Relaxed structures from a DFT study of Al on Si's site at the threading edge (a-type) dislocation in SiC (P63mc)

They can include metastable forms and reference structures, such as a clean host or a free molecule. Learned potentials proposed many of the starting structures, and made any amorphous part.

The defect in the dipole's cell (AlC240Si239, charge -1), relaxed in r2SCAN:
480
Lattice="13.9724 -16.1839 0.0157 16.7774 16.1839 -0.0009 0 0 10.0766" pbc="T T T"
Si 19.754 -5.744 0.012
Si 3.009 -3.27 0.006
Si 8.91 -3.332 0.008
Si 11.863 -3.199 0.007
Si 18.051 -3.048 0.011
Si 9.958 -0.526 0.007
Si 16.039 -0.381 0.007
Si 26.488 -0.408 0.015
Si 23.324 -0.294 0.027
Si 4.047 2.109 0.009
Si 7.653 2.095 0.022
Si 21.183 5.195 0.006
Si 16.809 13.045 0
Si 4.811 -0.773 0.075
Si 7.119 -0.804 0.112
Si 19.171 -0.244 0.078
C 16.843 2.412 1.847
C 19.708 2.621 1.832
C 14.838 -13.967 1.9
C 10.422 -11.255 1.891
C 13.492 -11.277 1.899
C 16.626 -11.313 1.908
C 8.998 -8.595 1.884
C 12.037 -8.608 1.893
C 15.117 -8.591 1.901
C 18.234 -8.568 1.907
C 21.333 -8.545 1.91
C 7.487 -6.009 1.877
C 10.507 -5.965 1.887
C 13.535 -5.906 1.896
C 16.623 -5.846 1.9
C 22.898 -5.762 1.908
C 19.763 -5.733 1.913
C 5.961 -3.472 1.85
C 8.914 -3.368 1.884
C 3.024 -3.263 1.888
C 11.86 -3.227 1.896
C 14.897 -3.166 1.899
C 18.034 -3.059 1.903
C 24.608 -3.08 1.909
C 21.382 -2.949 1.903
C 7.305 -0.765 1.935
C 4.68 -0.681 1.926
C 1.834 -0.494 1.875
C 10.041 -0.549 1.886
C 12.98 -0.458 1.889
C 15.991 -0.387 1.889
C 26.516 -0.416 1.904
C 29.583 -0.445 1.899
C 23.401 -0.316 1.914
C 18.973 -0.115 1.907
C 4.101 2.098 1.895
C 7.504 2.055 1.903
C 10.779 2.211 1.891
C 28.504 2.248 1.894
C 13.883 2.299 1.878
C 25.474 2.3 1.886
C 22.58 2.49 1.861
C 5.818 4.812 1.893
C 8.977 4.883 1.9
C 12.102 4.973 1.889
C 15.153 5.043 1.877
C 24.191 5.028 1.878
C 18.144 5.127 1.87
C 21.18 5.144 1.878
C 10.469 7.669 1.892
C 13.56 7.701 1.885
C 16.606 7.727 1.88
C 19.65 7.698 1.878
C 22.725 7.652 1.878
C 21.202 10.218 1.875
C 18.177 10.334 1.883
C 12.053 10.387 1.889
C 15.135 10.381 1.885
C 16.816 13.033 1.887
C 13.76 13.063 1.889
Si 13.201 -14.861 2.528
Si 11.913 -12.164 2.527
Si 15.014 -12.185 2.524
Si 10.498 -9.495 2.526
Si 13.565 -9.496 2.527
Si 16.671 -9.493 2.527
Si 19.789 -9.511 2.526
Si 9.003 -6.86 2.524
Si 5.949 -6.818 2.522
Si 12.034 -6.839 2.525
Si 15.1 -6.785 2.526
Si 18.217 -6.713 2.529
Si 21.325 -6.682 2.534
Si 7.459 -4.294 2.515
Si 4.452 -4.248 2.515
Si 10.43 -4.214 2.522
Si 13.423 -4.117 2.525
Si 16.522 -4.03 2.532
Si 26.133 -4.007 2.536
Si 19.72 -3.85 2.547
Si 5.983 -1.771 2.511
Si 8.737 -1.624 2.52
Si 3.192 -1.502 2.533
Si 11.584 -1.439 2.521
Si 14.58 -1.372 2.521
Si 17.686 -1.258 2.535
Si 24.886 -1.305 2.548
Si 27.991 -1.347 2.534
Si 5.707 0.98 2.471
Si 9.291 1.172 2.504
Si 2.365 1.256 2.505
Si 12.449 1.317 2.511
Si 15.484 1.39 2.509
Si 23.907 1.444 2.54
Si 26.909 1.354 2.531
Si 18.387 1.566 2.498
Si 4.207 3.914 2.501
Si 7.421 3.893 2.5
Si 10.596 4.015 2.509
Si 13.685 4.086 2.51
Si 25.64 4.068 2.525
Si 16.693 4.164 2.508
Si 22.651 4.231 2.531
Si 19.665 4.313 2.526
Si 8.929 6.72 2.516
Si 12.036 6.774 2.515
Si 15.098 6.812 2.515
Si 24.232 6.763 2.523
Si 18.122 6.852 2.518
Si 21.181 6.853 2.524
Si 19.665 9.418 2.521
Si 10.479 9.489 2.519
Si 13.584 9.485 2.517
Si 16.637 9.476 2.519
Si 18.268 12.082 2.521
Si 15.253 12.15 2.519
Si 17.058 14.806 2.517
Si 22.963 -3.939 2.552
Si 21.083 1.829 2.646
Si 21.837 -1.247 2.666
C 5.963 -1.859 4.328
C 13.251 -14.866 4.427
C 11.937 -12.172 4.422
C 15.032 -12.189 4.425
C 10.506 -9.504 4.417
C 13.572 -9.504 4.422
C 16.676 -9.498 4.429
C 19.792 -9.526 4.435
C 9.005 -6.872 4.407
C 12.031 -6.853 4.417
C 5.947 -6.825 4.402
C 15.092 -6.799 4.426
C 18.218 -6.722 4.436
C 21.328 -6.696 4.44
C 4.446 -4.275 4.388
C 7.46 -4.324 4.392
C 10.424 -4.241 4.405
C 13.397 -4.135 4.42
C 16.495 -4.058 4.434
C 26.159 -4.016 4.436
C 19.732 -3.84 4.449
C 8.763 -1.702 4.401
C 3.236 -1.523 4.408
C 11.539 -1.467 4.415
C 14.521 -1.396 4.416
C 28.05 -1.357 4.427
C 17.583 -1.32 4.389
C 21.899 -1.262 4.427
C 24.957 -1.308 4.432
C 5.648 1.058 4.415
C 9.262 1.172 4.421
C 2.403 1.26 4.416
C 12.389 1.305 4.415
C 26.963 1.345 4.423
C 15.417 1.371 4.407
C 23.959 1.42 4.417
C 18.305 1.636 4.353
C 21.104 1.664 4.389
C 4.211 3.922 4.411
C 7.412 3.865 4.414
C 10.58 4.003 4.413
C 13.662 4.072 4.41
C 25.658 4.057 4.418
C 16.666 4.172 4.404
C 22.667 4.216 4.406
C 19.661 4.309 4.4
C 8.924 6.704 4.419
C 12.033 6.762 4.415
C 15.091 6.809 4.409
C 21.181 6.85 4.4
C 24.237 6.76 4.408
C 18.118 6.85 4.401
C 19.664 9.41 4.399
C 10.489 9.47 4.423
C 13.593 9.479 4.414
C 16.644 9.472 4.406
C 15.28 12.142 4.411
C 18.286 12.073 4.401
C 17.112 14.792 4.412
C 22.981 -3.975 4.459
Si 14.869 -13.973 5.048
Si 10.435 -11.265 5.046
Si 13.506 -11.285 5.045
Si 16.633 -11.316 5.041
Si 9 -8.603 5.044
Si 12.041 -8.617 5.045
Si 15.118 -8.597 5.044
Si 18.237 -8.575 5.046
Si 21.333 -8.554 5.048
Si 7.483 -6.028 5.042
Si 10.502 -5.981 5.044
Si 13.525 -5.916 5.044
Si 16.612 -5.854 5.047
Si 19.763 -5.733 5.047
Si 5.958 -3.518 5.045
Si 8.904 -3.423 5.048
Si 3.049 -3.278 5.035
Si 11.832 -3.242 5.042
Si 14.865 -3.174 5.041
Si 17.991 -3.04 5.045
Si 4.796 -0.696 5.001
Si 12.924 -0.475 5.043
Si 15.958 -0.41 5.025
Si 26.582 -0.426 5.049
Si 23.459 -0.345 5.033
Al 18.973 -0.088 4.99
Si 7.501 2.013 5.038
Si 4.103 2.112 5.022
Si 10.759 2.203 5.036
Si 28.539 2.237 5.049
Si 13.854 2.275 5.035
Si 16.816 2.4 5.031
Si 22.575 2.456 5.034
Si 19.699 2.562 5.022
Si 5.819 4.802 5.03
Si 8.971 4.86 5.026
Si 12.096 4.956 5.031
Si 15.143 5.033 5.033
Si 24.195 5.021 5.045
Si 18.139 5.111 5.037
Si 21.176 5.124 5.033
Si 22.721 7.641 5.041
Si 10.473 7.652 5.034
Si 13.563 7.692 5.035
Si 16.608 7.718 5.036
Si 19.648 7.687 5.037
Si 21.199 10.204 5.04
Si 18.186 10.326 5.036
Si 12.066 10.378 5.037
Si 15.149 10.373 5.037
Si 16.849 13.024 5.036
Si 13.794 13.057 5.036
Si 22.912 -5.781 5.056
Si 24.636 -3.085 5.055
Si 21.426 -2.941 5.072
Si 7.28 -1.026 5.098
Si 9.974 -0.565 5.062
Si 1.912 -0.502 5.056
Si 29.648 -0.454 5.054
Si 25.504 2.283 5.051
C 14.86 -13.969 6.942
C 13.5 -11.274 6.935
C 16.625 -11.31 6.936
C 10.435 -11.25 6.932
C 9.006 -8.578 6.925
C 12.04 -8.599 6.932
C 15.116 -8.59 6.938
C 18.235 -8.581 6.945
C 21.334 -8.554 6.947
C 7.488 -5.997 6.917
C 10.499 -5.947 6.926
C 13.526 -5.9 6.934
C 16.618 -5.853 6.944
C 19.756 -5.747 6.948
C 5.957 -3.497 6.907
C 8.876 -3.35 6.915
C 3.042 -3.277 6.905
C 11.823 -3.22 6.926
C 14.869 -3.167 6.934
C 18.01 -3.074 6.948
C 5.135 -0.783 6.875
C 6.778 -0.808 6.888
C 9.814 -0.55 6.939
C 2.033 -0.508 6.939
C 12.882 -0.467 6.93
C 29.673 -0.451 6.942
C 15.927 -0.415 6.919
C 26.593 -0.421 6.94
C 18.965 -0.327 6.948
C 23.544 -0.34 6.917
C 4.104 2.113 6.926
C 7.587 2.087 6.936
C 10.799 2.226 6.932
C 28.535 2.245 6.938
C 13.88 2.291 6.925
C 25.511 2.298 6.936
C 16.869 2.36 6.921
C 22.626 2.549 6.896
C 19.74 2.582 6.895
C 5.83 4.793 6.932
C 8.996 4.896 6.922
C 12.111 4.981 6.924
C 15.163 5.035 6.921
C 18.155 5.124 6.914
C 24.206 5.057 6.923
C 21.181 5.179 6.901
C 10.471 7.676 6.93
C 13.566 7.705 6.925
C 16.611 7.731 6.919
C 19.647 7.715 6.912
C 22.725 7.674 6.916
C 21.198 10.226 6.913
C 18.182 10.342 6.916
C 12.053 10.395 6.931
C 15.144 10.388 6.924
C 16.846 13.035 6.92
C 13.776 13.067 6.926
C 22.883 -5.748 6.957
C 24.597 -3.068 6.952
C 21.32 -2.89 6.973
Si 4.582 -2.491 7.546
Si 22.321 0.848 7.544
Si 21.188 3.479 7.544
Si 13.349 -13.051 7.568
Si 16.517 -13.112 7.569
Si 11.986 -10.371 7.566
Si 15.079 -10.391 7.565
Si 18.228 -10.433 7.567
Si 8.961 -10.314 7.566
Si 7.49 -7.712 7.563
Si 10.523 -7.703 7.565
Si 13.569 -7.69 7.564
Si 16.663 -7.671 7.566
Si 19.778 -7.612 7.567
Si 5.959 -5.181 7.563
Si 8.967 -5.096 7.567
Si 11.974 -5.004 7.563
Si 15.031 -4.963 7.563
Si 18.139 -4.882 7.563
Si 24.486 -4.868 7.57
Si 21.314 -4.776 7.574
Si 7.347 -2.546 7.569
Si 10.255 -2.331 7.563
Si 13.269 -2.256 7.559
Si 16.346 -2.196 7.559
Si 26.248 -2.194 7.569
Si 23.065 -2.085 7.572
Si 19.51 -2.048 7.572
Si 3.756 0.34 7.566
Si 8.097 0.335 7.585
Si 0.555 0.444 7.56
Si 11.247 0.449 7.566
Si 14.318 0.508 7.556
Si 25.143 0.53 7.568
Si 28.199 0.476 7.571
Si 17.34 0.573 7.552
Si 20.111 0.892 7.562
Si 5.84 2.924 7.568
Si 9.131 3.089 7.556
Si 12.287 3.188 7.555
Si 27.063 3.169 7.569
Si 15.329 3.251 7.553
Si 24.121 3.324 7.561
Si 18.25 3.386 7.551
Si 7.39 5.771 7.553
Si 10.524 5.857 7.553
Si 13.616 5.916 7.554
Si 16.639 5.976 7.555
Si 19.656 5.995 7.557
Si 22.712 5.958 7.562
Si 21.188 8.513 7.559
Si 8.906 8.59 7.557
Si 12.02 8.595 7.555
Si 15.096 8.615 7.555
Si 18.141 8.596 7.555
Si 19.728 11.162 7.556
Si 13.631 11.287 7.555
Si 16.702 11.265 7.555
Si 18.422 13.903 7.555
Si 15.376 13.96 7.554
C 8.951 -10.307 9.448
C 7.494 -7.694 9.443
C 5.963 -5.15 9.435
C 8.984 -5.078 9.449
C 4.525 -2.477 9.429
C 7.404 -2.505 9.435
C 3.566 0.367 9.435
C 8.291 0.374 9.441
C 11.351 0.473 9.448
C 14.399 0.531 9.448
C 17.453 0.614 9.443
C 20.414 0.907 9.449
C 22.04 0.861 9.439
C 15.362 3.279 9.434
C 24.092 3.328 9.435
C 18.292 3.4 9.418
C 21.201 3.537 9.411
C 13.625 5.931 9.448
C 16.651 5.987 9.439
C 19.661 6.018 9.436
C 22.719 5.98 9.438
C 21.194 8.527 9.441
C 15.093 8.625 9.448
C 18.137 8.606 9.443
C 19.715 11.169 9.445
C 16.685 11.276 9.449
C 18.373 13.914 9.446
C 15.329 13.968 9.45
C 14.43 -15.727 9.46
C 16.487 -13.103 9.472
C 13.313 -13.041 9.464
C 11.973 -10.362 9.459
C 15.069 -10.385 9.467
C 18.227 -10.436 9.473
C 10.524 -7.695 9.453
C 13.569 -7.681 9.462
C 16.666 -7.667 9.469
C 19.776 -7.607 9.475
C 22.877 -7.589 9.476
C 11.988 -4.988 9.458
C 15.047 -4.952 9.462
C 18.153 -4.878 9.468
C 24.472 -4.86 9.472
C 21.314 -4.783 9.481
C 10.304 -2.307 9.453
C 13.317 -2.24 9.457
C 16.395 -2.183 9.464
C 26.202 -2.187 9.47
C 19.587 -2.063 9.5
C 23.018 -2.087 9.48
C 25.02 0.546 9.468
C 28.118 0.486 9.464
C 5.841 2.883 9.466
C 9.16 3.106 9.464
C 12.322 3.208 9.452
C 27.027 3.182 9.455
C 7.389 5.771 9.46
C 10.531 5.869 9.457
C 12.017 8.605 9.454
C 13.613 11.296 9.452
Si 14.809 -13.963 10.087
Si 13.479 -11.266 10.085
Si 16.609 -11.305 10.087
Si 10.414 -11.241 10.084
Si 8.998 -8.572 10.082
Si 12.035 -8.59 10.083
Si 15.113 -8.58 10.084
Si 18.234 -8.573 10.085
Si 21.333 -8.545 10.088
Si 7.488 -5.975 10.081
Si 10.508 -5.939 10.082
Si 13.539 -5.885 10.082
Si 16.63 -5.835 10.082
Si 22.88 -5.741 10.086
Si 5.957 -3.434 10.065
Si 14.912 -3.143 10.083
Si 24.565 -3.053 10.088
Si 21.31 -2.912 10.08
Si 1.903 -0.497 10.068
Si 12.977 -0.446 10.08
Si 29.588 -0.442 10.089
Si 10.857 2.239 10.077
Si 13.942 2.306 10.069
Si 25.451 2.311 10.082
Si 28.481 2.253 10.086
Si 16.932 2.379 10.056
Si 22.558 2.536 10.067
Si 19.813 2.58 10.058
Si 5.829 4.793 10.07
Si 9.011 4.91 10.076
Si 12.132 4.993 10.073
Si 15.184 5.044 10.068
Si 18.179 5.123 10.071
Si 24.183 5.054 10.078
Si 10.475 7.686 10.073
Si 13.569 7.713 10.072
Si 16.616 7.732 10.074
Si 19.65 7.726 10.079
Si 22.728 7.684 10.079
Si 21.202 10.245 10.078
Si 18.171 10.344 10.077
Si 12.042 10.405 10.073
Si 15.132 10.394 10.074
Si 13.74 13.078 10.075

The defect in the dipole's cell (AlC240Si239, charge -1), relaxed in r2SCAN:
480
Lattice="13.9724 -16.1839 0.0157 16.7774 16.1839 -0.0009 0 0 10.0766" pbc="T T T"
Si 19.747 -5.763 0.015
Si 22.867 -5.739 0.016
Si 2.999 -3.269 0.006
Si 8.904 -3.325 0.01
Si 11.859 -3.198 0.009
Si 18.04 -3.064 0.012
Si 24.536 -3.042 0.015
Si 21.285 -2.935 0.027
Si 9.96 -0.524 0.007
Si 12.987 -0.452 0.008
Si 16.057 -0.401 0.016
Si 26.464 -0.401 0.019
Si 4.047 2.103 0.01
Si 7.664 2.094 0.024
Si 10.875 2.237 0.004
Si 9.022 4.907 0.002
Si 16.794 13.047 0
Si 4.8 -0.774 0.076
Si 7.111 -0.8 0.111
Si 19.189 -0.272 0.067
Si 23.305 -0.277 0.062
C 19.737 2.602 1.827
C 22.648 2.57 1.831
C 14.836 -13.97 1.899
C 13.494 -11.277 1.897
C 16.627 -11.323 1.908
C 10.432 -11.24 1.888
C 9.007 -8.575 1.882
C 12.04 -8.6 1.893
C 15.116 -8.596 1.901
C 18.229 -8.586 1.907
C 21.333 -8.553 1.911
C 7.484 -6 1.877
C 10.507 -5.952 1.888
C 13.531 -5.905 1.897
C 16.615 -5.859 1.902
C 19.738 -5.77 1.914
C 22.875 -5.747 1.914
C 5.952 -3.471 1.85
C 8.906 -3.356 1.886
C 3.011 -3.264 1.888
C 11.856 -3.222 1.897
C 14.891 -3.174 1.899
C 18.017 -3.084 1.904
C 24.559 -3.061 1.906
C 21.287 -2.987 1.898
C 7.29 -0.756 1.939
C 4.668 -0.687 1.926
C 1.821 -0.496 1.876
C 10.044 -0.544 1.888
C 12.999 -0.463 1.895
C 16.036 -0.411 1.905
C 26.484 -0.408 1.909
C 29.563 -0.445 1.9
C 19.119 -0.212 1.925
C 23.367 -0.239 1.923
C 4.107 2.091 1.896
C 7.524 2.057 1.905
C 10.805 2.212 1.895
C 13.919 2.288 1.887
C 25.493 2.329 1.879
C 28.505 2.253 1.891
C 16.912 2.364 1.873
C 5.825 4.804 1.894
C 8.99 4.881 1.903
C 12.12 4.971 1.893
C 15.18 5.024 1.885
C 18.16 5.117 1.871
C 24.215 5.066 1.873
C 21.186 5.155 1.878
C 10.468 7.675 1.896
C 13.564 7.699 1.889
C 16.607 7.723 1.882
C 19.646 7.702 1.878
C 22.725 7.663 1.877
C 21.194 10.222 1.875
C 18.166 10.335 1.883
C 12.037 10.398 1.89
C 15.124 10.383 1.886
C 16.799 13.033 1.887
C 13.733 13.067 1.888
Si 13.194 -14.862 2.526
Si 11.916 -12.161 2.524
Si 15.014 -12.189 2.523
Si 10.502 -9.483 2.524
Si 13.564 -9.496 2.526
Si 16.668 -9.505 2.527
Si 19.79 -9.519 2.527
Si 5.945 -6.808 2.522
Si 9.004 -6.845 2.524
Si 12.031 -6.833 2.525
Si 15.093 -6.792 2.527
Si 18.205 -6.736 2.53
Si 21.314 -6.687 2.532
Si 7.453 -4.286 2.517
Si 4.441 -4.245 2.515
Si 10.424 -4.203 2.523
Si 13.416 -4.118 2.526
Si 16.51 -4.044 2.529
Si 26.09 -3.985 2.534
Si 19.706 -3.895 2.534
Si 22.881 -3.884 2.534
Si 5.971 -1.774 2.511
Si 8.73 -1.61 2.523
Si 3.179 -1.504 2.533
Si 11.59 -1.436 2.523
Si 14.601 -1.383 2.525
Si 17.743 -1.288 2.535
Si 24.787 -1.271 2.536
Si 27.954 -1.341 2.531
Si 5.725 0.964 2.469
Si 9.314 1.182 2.507
Si 2.362 1.251 2.505
Si 12.477 1.313 2.516
Si 15.526 1.367 2.518
Si 26.904 1.361 2.524
Si 18.48 1.484 2.511
Si 23.924 1.467 2.518
Si 4.212 3.906 2.501
Si 7.432 3.891 2.501
Si 10.612 4.016 2.512
Si 13.705 4.078 2.515
Si 16.728 4.134 2.514
Si 25.652 4.087 2.519
Si 19.682 4.302 2.522
Si 22.683 4.277 2.525
Si 8.932 6.72 2.516
Si 12.037 6.778 2.517
Si 15.105 6.803 2.518
Si 18.125 6.847 2.519
Si 24.243 6.79 2.521
Si 21.18 6.864 2.522
Si 19.656 9.423 2.521
Si 10.459 9.509 2.518
Si 13.571 9.491 2.518
Si 16.627 9.477 2.519
Si 18.252 12.084 2.521
Si 15.23 12.155 2.518
Si 17.038 14.806 2.516
Al 21.311 -1.036 2.6
Si 21.183 1.908 2.605
C 5.955 -1.859 4.328
C 21.188 1.804 4.326
C 13.243 -14.866 4.425
C 11.936 -12.169 4.42
C 15.03 -12.192 4.424
C 10.507 -9.494 4.415
C 13.57 -9.504 4.422
C 16.671 -9.508 4.429
C 19.792 -9.531 4.436
C 9.005 -6.855 4.406
C 5.941 -6.815 4.402
C 12.027 -6.846 4.417
C 15.085 -6.802 4.427
C 18.202 -6.742 4.437
C 21.314 -6.695 4.44
C 4.435 -4.271 4.388
C 7.454 -4.316 4.392
C 10.418 -4.228 4.407
C 13.391 -4.134 4.421
C 16.483 -4.058 4.434
C 26.116 -3.994 4.437
C 8.756 -1.685 4.404
C 3.221 -1.525 4.408
C 11.549 -1.462 4.418
C 14.554 -1.405 4.421
C 27.997 -1.351 4.426
C 17.697 -1.311 4.424
C 24.822 -1.286 4.428
C 5.659 1.049 4.414
C 9.285 1.179 4.423
C 2.399 1.257 4.416
C 12.421 1.302 4.42
C 15.465 1.351 4.415
C 23.963 1.446 4.408
C 26.955 1.351 4.418
C 18.43 1.46 4.405
C 4.214 3.917 4.411
C 7.422 3.865 4.415
C 10.595 4.004 4.416
C 13.682 4.064 4.415
C 16.712 4.114 4.411
C 25.663 4.074 4.415
C 19.669 4.292 4.399
C 22.693 4.273 4.402
C 8.925 6.706 4.42
C 12.031 6.768 4.417
C 15.1 6.79 4.413
C 18.118 6.841 4.403
C 24.246 6.79 4.405
C 21.177 6.858 4.399
C 19.654 9.414 4.399
C 10.461 9.501 4.423
C 13.579 9.482 4.416
C 16.633 9.471 4.408
C 15.255 12.147 4.412
C 18.269 12.075 4.401
C 17.086 14.792 4.412
C 19.684 -3.89 4.451
C 22.905 -3.883 4.452
C 21.32 -1.077 4.574
Si 14.864 -13.976 5.047
Si 10.439 -11.256 5.044
Si 13.505 -11.286 5.044
Si 16.632 -11.324 5.04
Si 9.007 -8.584 5.044
Si 12.04 -8.612 5.044
Si 15.115 -8.602 5.045
Si 18.23 -8.587 5.047
Si 21.332 -8.554 5.049
Si 7.48 -6.019 5.042
Si 10.5 -5.969 5.045
Si 13.52 -5.916 5.045
Si 16.605 -5.864 5.048
Si 19.741 -5.756 5.049
Si 5.948 -3.515 5.046
Si 8.896 -3.411 5.049
Si 3.034 -3.278 5.035
Si 11.83 -3.238 5.044
Si 14.862 -3.184 5.046
Si 4.783 -0.702 5.001
Si 12.941 -0.477 5.047
Si 15.993 -0.422 5.039
Si 26.517 -0.413 5.042
Si 19.162 -0.258 5.029
Si 23.301 -0.285 5.032
Si 7.518 2.018 5.04
Si 4.105 2.106 5.022
Si 10.781 2.205 5.039
Si 28.533 2.239 5.046
Si 13.887 2.268 5.042
Si 16.891 2.328 5.045
Si 25.508 2.297 5.047
Si 19.749 2.549 5.03
Si 22.637 2.529 5.031
Si 5.823 4.798 5.031
Si 8.981 4.862 5.028
Si 12.108 4.959 5.035
Si 15.17 5.005 5.037
Si 18.154 5.102 5.041
Si 21.183 5.134 5.03
Si 24.217 5.057 5.044
Si 10.465 7.669 5.034
Si 13.564 7.689 5.036
Si 16.608 7.714 5.037
Si 19.645 7.691 5.037
Si 22.72 7.652 5.04
Si 21.19 10.208 5.04
Si 18.174 10.328 5.036
Si 12.045 10.394 5.037
Si 15.135 10.377 5.037
Si 16.828 13.026 5.036
Si 13.761 13.064 5.035
Si 22.874 -5.735 5.051
Si 17.996 -3.087 5.051
Si 24.578 -3.058 5.053
Si 21.294 -2.902 5.084
Si 7.265 -1.007 5.094
Si 9.979 -0.56 5.064
Si 1.895 -0.503 5.056
Si 29.616 -0.452 5.052
C 14.856 -13.971 6.941
C 13.5 -11.273 6.934
C 16.625 -11.317 6.936
C 10.439 -11.241 6.93
C 9.01 -8.564 6.923
C 12.04 -8.594 6.931
C 15.114 -8.594 6.938
C 18.232 -8.592 6.946
C 21.334 -8.559 6.948
C 7.485 -5.989 6.917
C 10.497 -5.938 6.926
C 13.522 -5.9 6.935
C 16.612 -5.861 6.945
C 5.95 -3.494 6.907
C 3.031 -3.275 6.905
C 8.871 -3.342 6.915
C 11.821 -3.217 6.929
C 14.867 -3.173 6.937
C 5.127 -0.783 6.876
C 6.772 -0.805 6.89
C 2.02 -0.509 6.938
C 9.82 -0.547 6.942
C 12.895 -0.471 6.934
C 29.654 -0.451 6.94
C 15.946 -0.428 6.928
C 26.565 -0.418 6.932
C 18.979 -0.332 6.909
C 23.507 -0.33 6.914
C 4.104 2.109 6.926
C 7.599 2.087 6.937
C 10.818 2.225 6.935
C 28.531 2.247 6.935
C 13.904 2.282 6.932
C 16.899 2.339 6.929
C 25.514 2.309 6.931
C 19.759 2.583 6.895
C 22.642 2.573 6.894
C 5.834 4.787 6.932
C 9.005 4.895 6.924
C 12.124 4.979 6.927
C 15.18 5.022 6.925
C 18.164 5.12 6.917
C 24.216 5.079 6.92
C 21.186 5.189 6.898
C 10.471 7.68 6.93
C 13.568 7.703 6.927
C 16.611 7.729 6.921
C 19.644 7.719 6.913
C 22.725 7.684 6.915
C 21.192 10.231 6.913
C 18.173 10.344 6.916
C 12.041 10.401 6.932
C 15.134 10.389 6.925
C 16.831 13.036 6.92
C 13.755 13.07 6.926
C 19.743 -5.765 6.95
C 22.869 -5.74 6.952
C 18.005 -3.088 6.952
C 24.567 -3.059 6.955
C 21.282 -2.91 6.991
Si 4.573 -2.491 7.546
Si 21.201 3.493 7.544
Si 13.346 -13.052 7.567
Si 16.515 -13.117 7.569
Si 11.989 -10.367 7.564
Si 15.08 -10.396 7.565
Si 18.228 -10.442 7.567
Si 8.971 -10.299 7.565
Si 7.491 -7.703 7.563
Si 10.526 -7.694 7.565
Si 13.569 -7.691 7.565
Si 16.662 -7.68 7.567
Si 19.774 -7.624 7.569
Si 22.874 -7.589 7.571
Si 5.954 -5.177 7.564
Si 8.964 -5.088 7.568
Si 11.972 -5.001 7.564
Si 15.027 -4.97 7.566
Si 18.134 -4.899 7.569
Si 24.469 -4.859 7.572
Si 21.297 -4.788 7.581
Si 7.34 -2.541 7.569
Si 10.253 -2.328 7.565
Si 13.27 -2.26 7.563
Si 16.346 -2.212 7.564
Si 26.222 -2.19 7.569
Si 19.517 -2.081 7.58
Si 23.032 -2.079 7.583
Si 3.747 0.338 7.566
Si 8.098 0.335 7.586
Si 0.541 0.443 7.559
Si 11.257 0.448 7.569
Si 14.333 0.499 7.563
Si 25.124 0.539 7.563
Si 28.179 0.478 7.567
Si 17.355 0.561 7.56
Si 20.124 0.895 7.557
Si 22.328 0.878 7.557
Si 5.844 2.921 7.569
Si 9.144 3.088 7.558
Si 12.306 3.185 7.56
Si 15.353 3.24 7.561
Si 27.066 3.177 7.566
Si 24.137 3.346 7.557
Si 18.268 3.383 7.555
Si 7.395 5.767 7.554
Si 10.532 5.859 7.555
Si 13.628 5.913 7.556
Si 16.649 5.974 7.558
Si 19.661 6.001 7.558
Si 22.719 5.97 7.56
Si 21.186 8.519 7.559
Si 12.018 8.6 7.556
Si 15.094 8.617 7.557
Si 18.138 8.599 7.557
Si 19.72 11.164 7.556
Si 13.618 11.291 7.556
Si 16.691 11.267 7.556
Si 18.409 13.903 7.555
Si 15.357 13.961 7.554
C 8.962 -10.292 9.445
C 7.495 -7.686 9.442
C 5.958 -5.146 9.435
C 4.516 -2.477 9.429
C 7.397 -2.501 9.436
C 3.557 0.364 9.435
C 8.294 0.372 9.443
C 20.417 0.9 9.439
C 22.042 0.886 9.439
C 15.391 3.264 9.447
C 18.305 3.395 9.419
C 24.109 3.352 9.423
C 21.206 3.546 9.408
C 16.661 5.984 9.442
C 19.665 6.022 9.436
C 22.723 5.99 9.437
C 21.192 8.532 9.44
C 15.093 8.625 9.449
C 18.135 8.608 9.444
C 19.707 11.17 9.445
C 16.676 11.277 9.449
C 18.361 13.913 9.446
C 15.314 13.968 9.449
C 14.418 -15.728 9.46
C 16.487 -13.109 9.472
C 13.312 -13.04 9.462
C 11.978 -10.356 9.457
C 15.071 -10.388 9.467
C 18.229 -10.447 9.474
C 10.528 -7.685 9.452
C 13.571 -7.68 9.462
C 16.666 -7.675 9.469
C 19.773 -7.623 9.475
C 22.876 -7.591 9.476
C 8.981 -5.071 9.45
C 11.988 -4.985 9.459
C 15.044 -4.958 9.464
C 18.147 -4.891 9.471
C 24.457 -4.856 9.473
C 21.298 -4.802 9.477
C 10.302 -2.304 9.454
C 13.317 -2.244 9.46
C 16.391 -2.196 9.467
C 26.181 -2.182 9.47
C 19.567 -2.075 9.491
C 22.987 -2.078 9.491
C 11.362 0.47 9.452
C 14.419 0.519 9.458
C 28.103 0.489 9.462
C 17.48 0.591 9.455
C 25.008 0.561 9.46
C 5.848 2.877 9.466
C 9.175 3.103 9.466
C 12.344 3.203 9.458
C 27.033 3.194 9.45
C 7.396 5.764 9.461
C 10.543 5.868 9.46
C 13.641 5.926 9.452
C 12.017 8.606 9.456
C 13.602 11.298 9.452
Si 14.805 -13.966 10.086
Si 13.481 -11.266 10.084
Si 16.61 -11.312 10.087
Si 10.42 -11.232 10.081
Si 9.003 -8.559 10.081
Si 12.037 -8.586 10.083
Si 15.113 -8.585 10.084
Si 18.233 -8.586 10.086
Si 21.334 -8.551 10.088
Si 7.485 -5.968 10.082
Si 10.507 -5.931 10.083
Si 13.536 -5.886 10.084
Si 16.625 -5.846 10.085
Si 5.95 -3.431 10.065
Si 14.907 -3.152 10.084
Si 1.89 -0.499 10.069
Si 29.57 -0.441 10.089
Si 13.966 2.297 10.077
Si 25.457 2.322 10.078
Si 28.478 2.255 10.083
Si 16.965 2.359 10.071
Si 19.827 2.575 10.051
Si 22.581 2.562 10.054
Si 5.835 4.785 10.071
Si 12.145 4.991 10.076
Si 15.201 5.036 10.075
Si 18.189 5.121 10.072
Si 24.196 5.073 10.075
Si 21.19 5.204 10.082
Si 10.477 7.688 10.075
Si 13.571 7.713 10.075
Si 16.616 7.732 10.076
Si 19.649 7.73 10.079
Si 22.729 7.693 10.079
Si 21.196 10.25 10.078
Si 18.163 10.347 10.078
Si 12.029 10.412 10.074
Si 15.122 10.397 10.075
Si 13.719 13.083 10.074
